Relaxed structures: Sb(0001) on N-ended TaN(0001) (tungsten carbide structure)

The metal film is strained to fit the substrate, and the learned potential PET-MAD placed it. DFT then relaxed the substrate's upper half and the film's two nearest planes, with the rest of the film rigid.

The substrate's slab alone (48 N and 48 Ta atoms), relaxed in r2SCAN+rVV10:
96
Lattice="-5.8596 10.1492 0 -11.7193 0 0 0 0 28.8384" pbc="T T F"
Ta -13.18 2.534 5.5
Ta -10.25 2.534 5.5
Ta -7.32 2.534 5.5
Ta -4.39 2.534 5.5
Ta -14.645 5.072 5.5
Ta -11.715 5.072 5.5
Ta -8.785 5.072 5.5
Ta -5.855 5.072 5.5
Ta -16.11 7.609 5.5
Ta -13.18 7.609 5.5
Ta -10.25 7.609 5.5
Ta -7.32 7.609 5.5
Ta -17.575 10.146 5.5
Ta -14.645 10.146 5.5
Ta -11.715 10.146 5.5
Ta -8.785 10.146 5.5
N -11.72 1.692 6.962
N -8.79 1.692 6.962
N -5.86 1.692 6.962
N -2.93 1.692 6.962
N -13.185 4.23 6.962
N -10.255 4.23 6.962
N -7.325 4.23 6.962
N -4.395 4.23 6.962
N -14.649 6.767 6.962
N -11.72 6.767 6.962
N -8.79 6.767 6.962
N -5.86 6.767 6.962
N -16.114 9.304 6.962
N -13.185 9.304 6.962
N -10.255 9.304 6.962
N -7.325 9.304 6.962
Ta -8.79 0 8.377
Ta -5.86 0 8.377
Ta -2.93 0 8.377
Ta 0 0 8.377
Ta -10.254 2.537 8.377
Ta -7.325 2.537 8.377
Ta -4.395 2.537 8.377
Ta -1.465 2.537 8.377
Ta -11.719 5.075 8.377
Ta -8.789 5.075 8.377
Ta -5.86 5.075 8.377
Ta -2.93 5.075 8.377
Ta -13.184 7.612 8.377
Ta -10.254 7.612 8.377
Ta -7.325 7.612 8.377
Ta -4.395 7.612 8.377
N -11.719 1.692 9.773
N -8.789 1.692 9.773
N -5.859 1.692 9.773
N -2.93 1.692 9.773
N -13.184 4.229 9.773
N -10.254 4.229 9.773
N -7.324 4.229 9.773
N -4.395 4.229 9.773
N -14.649 6.766 9.773
N -11.719 6.766 9.773
N -8.789 6.766 9.773
N -5.859 6.766 9.773
N -16.114 9.304 9.773
N -13.184 9.303 9.773
N -10.254 9.304 9.773
N -7.324 9.303 9.773
Ta -11.719 0.001 11.346
Ta -8.789 0.001 11.346
Ta -5.859 0.001 11.346
Ta -2.929 0.001 11.346
Ta -13.184 2.539 11.346
Ta -10.254 2.539 11.346
Ta -7.324 2.539 11.346
Ta -4.394 2.539 11.346
Ta -14.649 5.076 11.346
Ta -11.719 5.076 11.346
Ta -8.789 5.076 11.346
Ta -5.859 5.076 11.346
Ta -16.113 7.613 11.346
Ta -13.184 7.613 11.346
Ta -10.254 7.613 11.346
Ta -7.324 7.613 11.346
N -11.718 1.693 12.383
N -8.789 1.693 12.383
N -5.859 1.693 12.383
N -2.929 1.693 12.383
N -13.183 4.23 12.383
N -10.253 4.23 12.383
N -7.324 4.23 12.383
N -4.394 4.23 12.383
N -14.648 6.767 12.383
N -11.718 6.767 12.383
N -8.789 6.767 12.383
N -5.859 6.767 12.383
N -16.113 9.305 12.383
N -13.183 9.305 12.383
N -10.253 9.305 12.383
N -7.324 9.305 12.383

The strained film alone (42 Sb atoms), relaxed in r2SCAN+rVV10:
42
Lattice="-5.8596 10.1492 0 -11.7193 0 0 0 0 28.8384" pbc="T T F"
Sb -6.642 1.257 14.748
Sb -2.457 2.707 14.748
Sb -9.991 4.157 14.748
Sb -5.806 5.606 14.748
Sb -13.339 7.056 14.748
Sb -9.154 8.506 14.748
Sb -16.688 9.956 14.748
Sb -4.131 0.774 16.223
Sb -11.665 2.224 16.223
Sb -7.479 3.673 16.223
Sb -3.294 5.123 16.223
Sb -10.828 6.573 16.223
Sb -6.642 8.023 16.223
Sb -14.176 9.473 16.223
Sb -1.622 0.287 18.471
Sb -9.156 1.737 18.471
Sb -4.971 3.187 18.471
Sb -12.505 4.637 18.471
Sb -8.319 6.087 18.471
Sb -15.853 7.537 18.471
Sb -11.668 8.987 18.471
Sb -6.645 1.254 19.982
Sb -2.46 2.704 19.982
Sb -9.993 4.154 19.982
Sb -5.808 5.604 19.982
Sb -13.342 7.054 19.982
Sb -9.156 8.504 19.982
Sb -16.69 9.953 19.982
Sb -4.134 0.771 22.253
Sb -11.668 2.221 22.253
Sb -7.482 3.671 22.253
Sb -3.297 5.12 22.253
Sb -10.831 6.57 22.253
Sb -6.645 8.02 22.253
Sb -14.179 9.47 22.253
Sb -1.622 0.287 23.763
Sb -9.156 1.737 23.763
Sb -4.971 3.187 23.763
Sb -12.505 4.637 23.763
Sb -8.319 6.087 23.763
Sb -15.853 7.537 23.763
Sb -11.668 8.987 23.763
